Relaxed structures from a DFT study of the step Si-H* + MoO2Cl2 → Si-MoO2Cl* + HCl on Si(110), with one H on each top Si atom

They can include metastable forms, forms that only their symmetry keeps from distorting, and reference structures, such as a clean host or a free molecule. Many lattices were held, and may come from another functional. Learned potentials proposed many of the starting structures, and made any amorphous part.

A slab (1 Cl, 23 H, 1 Mo, 2 O and 60 Si atoms), relaxed in r2SCAN+rVV10 with the first 24 atoms held:
87
Lattice="11.531 0 0 0 10.8715 0 0 0 23" pbc="T T F"
H 0 0.874 4.75
H 3.844 0.874 4.75
H 7.687 0.874 4.75
H 1.922 3.203 4.75
H 5.766 3.203 4.75
H 9.609 3.203 4.75
H 0 6.309 4.75
H 3.844 6.309 4.75
H 7.687 6.309 4.75
H 1.922 8.639 4.75
H 5.766 8.639 4.75
H 9.609 8.639 4.75
Si 0 0 5.964
Si 3.844 0 5.964
Si 7.687 0 5.964
Si 1.922 4.077 5.964
Si 5.766 4.077 5.964
Si 9.609 4.077 5.964
Si 0 5.436 5.964
Si 3.844 5.436 5.964
Si 7.687 5.436 5.964
Si 1.922 9.513 5.964
Si 5.766 9.513 5.964
Si 9.609 9.513 5.964
Si 3.845 1.359 7.875
Si 7.689 1.358 7.877
Si 11.529 1.359 7.875
Si 1.922 2.716 7.875
Si 5.767 2.717 7.876
Si 9.609 2.719 7.88
Si 0 6.797 7.874
Si 3.843 6.797 7.875
Si 7.688 6.795 7.876
Si 1.92 8.153 7.876
Si 5.767 8.152 7.875
Si 9.608 8.153 7.882
Si 7.69 0.001 9.796
Si 1.922 4.078 9.789
Si 5.763 4.084 9.788
Si 9.61 4.082 9.797
Si 0.001 5.438 9.789
Si 3.842 5.441 9.793
Si 7.688 5.439 9.794
Si 1.921 9.512 9.793
Si 5.77 9.511 9.792
Si 9.608 9.507 9.811
Si 3.846 10.862 9.785
Si 11.527 10.868 9.79
Si 3.846 1.345 11.698
Si 7.686 1.382 11.697
Si 11.52 1.367 11.695
Si 1.929 2.701 11.694
Si 5.755 2.717 11.696
Si 9.608 2.743 11.729
Si 0.014 6.784 11.716
Si 3.846 6.795 11.715
Si 7.678 6.787 11.721
Si 9.614 8.129 11.733
Si 1.924 8.156 11.713
Si 5.766 8.158 11.714
Si 0.006 0.008 13.612
Si 7.678 0.021 13.603
Si 1.938 4.054 13.6
Si 5.76 4.067 13.608
Si 0.037 5.411 13.618
Si 3.845 5.414 13.615
Si 7.666 5.421 13.629
Si 1.922 9.525 13.622
Si 5.771 9.524 13.624
Si 9.592 9.535 13.623
Si 3.847 10.866 13.618
Si 9.614 4.112 13.652
H 3.843 0.875 14.825
H 7.704 0.884 14.821
H 11.518 0.894 14.812
H 1.939 3.185 14.815
H 5.755 3.19 14.818
H 0.149 6.287 14.815
H 3.834 6.276 14.835
H 7.582 6.299 14.83
H 1.911 8.655 14.837
H 5.777 8.655 14.836
H 9.615 3.225 14.853
O 9.745 7.032 16.072
Mo 9.581 8.709 16.058
O 8.017 9.1 16.551
Cl 11.185 9.749 17.264

A slab (1 Cl, 23 H, 1 Mo, 2 O and 60 Si atoms), relaxed in rev-vdW-DF2 with the first 24 atoms held:
87
Lattice="11.531 0 0 0 10.8715 0 0 0 23" pbc="T T F"
H 0 0.874 4.75
H 3.844 0.874 4.75
H 7.687 0.874 4.75
H 1.922 3.203 4.75
H 5.766 3.203 4.75
H 9.609 3.203 4.75
H 0 6.309 4.75
H 3.844 6.309 4.75
H 7.687 6.309 4.75
H 1.922 8.639 4.75
H 5.766 8.639 4.75
H 9.609 8.639 4.75
Si 0 0 5.964
Si 3.844 0 5.964
Si 7.687 0 5.964
Si 1.922 4.077 5.964
Si 5.766 4.077 5.964
Si 9.609 4.077 5.964
Si 0 5.436 5.964
Si 3.844 5.436 5.964
Si 7.687 5.436 5.964
Si 1.922 9.513 5.964
Si 5.766 9.513 5.964
Si 9.609 9.513 5.964
Si 3.845 1.356 7.889
Si 7.69 1.355 7.89
Si 11.528 1.356 7.889
Si 1.921 2.719 7.888
Si 5.767 2.721 7.889
Si 9.609 2.722 7.893
Si 0 6.794 7.888
Si 3.843 6.794 7.889
Si 7.688 6.792 7.889
Si 1.92 8.156 7.889
Si 5.767 8.155 7.889
Si 9.608 8.156 7.897
Si 7.69 0.002 9.821
Si 1.921 4.075 9.815
Si 5.762 4.082 9.813
Si 9.61 4.08 9.823
Si 0 5.441 9.815
Si 3.841 5.443 9.819
Si 7.689 5.442 9.821
Si 1.92 9.509 9.819
Si 5.77 9.507 9.818
Si 9.607 9.502 9.841
Si 3.846 10.862 9.81
Si 11.526 10.868 9.816
Si 3.846 1.338 11.736
Si 7.685 1.379 11.732
Si 11.519 1.362 11.732
Si 1.929 2.702 11.732
Si 5.753 2.721 11.733
Si 9.608 2.747 11.768
Si 0.013 6.779 11.757
Si 3.845 6.791 11.755
Si 7.677 6.782 11.764
Si 9.613 8.132 11.779
Si 1.923 8.159 11.752
Si 5.766 8.162 11.755
Si 0.005 0.013 13.668
Si 7.676 0.031 13.657
Si 1.939 4.046 13.656
Si 5.759 4.059 13.665
Si 9.616 4.105 13.71
Si 0.04 5.412 13.674
Si 3.845 5.417 13.672
Si 7.666 5.421 13.688
Si 1.92 9.52 13.679
Si 5.77 9.521 13.683
Si 9.587 9.53 13.692
Si 3.846 10.87 13.675
H 3.84 0.9 14.883
H 7.7 0.916 14.875
H 11.518 0.919 14.869
H 1.941 3.155 14.872
H 5.753 3.161 14.875
H 9.617 3.196 14.912
H 0.157 6.306 14.873
H 3.833 6.299 14.894
H 7.58 6.316 14.891
H 1.911 8.631 14.896
H 5.775 8.632 14.896
O 9.764 7.036 16.147
Mo 9.587 8.724 16.136
O 8.008 9.115 16.622
Cl 11.199 9.791 17.321

A slab (1 Cl, 23 H, 1 Mo, 2 O and 60 Si atoms), relaxed in PBEsol with the first 24 atoms held:
87
Lattice="11.531 0 0 0 10.8715 0 0 0 23" pbc="T T F"
H 0 0.874 4.75
H 3.844 0.874 4.75
H 7.687 0.874 4.75
H 1.922 3.203 4.75
H 5.766 3.203 4.75
H 9.609 3.203 4.75
H 0 6.309 4.75
H 3.844 6.309 4.75
H 7.687 6.309 4.75
H 1.922 8.639 4.75
H 5.766 8.639 4.75
H 9.609 8.639 4.75
Si 0 0 5.964
Si 3.844 0 5.964
Si 7.687 0 5.964
Si 1.922 4.077 5.964
Si 5.766 4.077 5.964
Si 9.609 4.077 5.964
Si 0 5.436 5.964
Si 3.844 5.436 5.964
Si 7.687 5.436 5.964
Si 1.922 9.513 5.964
Si 5.766 9.513 5.964
Si 9.609 9.513 5.964
Si 3.844 1.359 7.877
Si 7.689 1.357 7.877
Si 11.529 1.358 7.876
Si 1.921 2.718 7.878
Si 5.767 2.718 7.878
Si 9.609 2.719 7.878
Si -0.001 6.797 7.876
Si 3.844 6.797 7.875
Si 7.688 6.795 7.878
Si 1.921 8.153 7.876
Si 5.766 8.153 7.875
Si 9.609 8.154 7.885
Si 1.922 4.085 9.79
Si 5.765 4.085 9.79
Si 9.61 4.083 9.792
Si 3.844 5.442 9.793
Si 7.689 5.442 9.798
Si 11.529 5.443 9.797
Si 1.922 9.507 9.795
Si 5.766 9.507 9.795
Si 9.609 9.507 9.816
Si 0.001 10.865 9.79
Si 3.844 10.864 9.79
Si 7.686 10.866 9.792
Si 0.005 1.375 11.686
Si 3.844 1.354 11.702
Si 7.682 1.377 11.688
Si 1.932 2.722 11.702
Si 5.755 2.723 11.704
Si 9.61 2.724 11.707
Si 0.01 6.782 11.734
Si 3.844 6.791 11.718
Si 7.677 6.781 11.735
Si 9.609 8.129 11.739
Si 1.924 8.153 11.717
Si 5.764 8.153 11.717
Si 0.021 0.02 13.601
Si 7.665 0.02 13.601
Si 1.929 4.069 13.62
Si 5.759 4.071 13.622
Si 9.611 4.072 13.626
Si 0.008 5.405 13.636
Si 3.844 5.42 13.626
Si 7.683 5.404 13.637
Si 1.924 9.523 13.623
Si 5.762 9.521 13.624
Si 9.608 9.562 13.617
Si 3.844 10.869 13.616
H 0.021 0.906 14.821
H 3.844 0.883 14.836
H 7.667 0.903 14.824
H 1.938 3.176 14.835
H 5.749 3.177 14.836
H 9.611 3.174 14.838
H 3.842 6.301 14.848
H 0.017 6.279 14.861
H 7.674 6.279 14.862
H 5.772 8.649 14.851
H 1.912 8.651 14.851
Mo 9.589 9.03 16.089
O 8.172 8.146 16.349
O 10.927 8.033 16.363
Cl 9.661 0.081 17.265
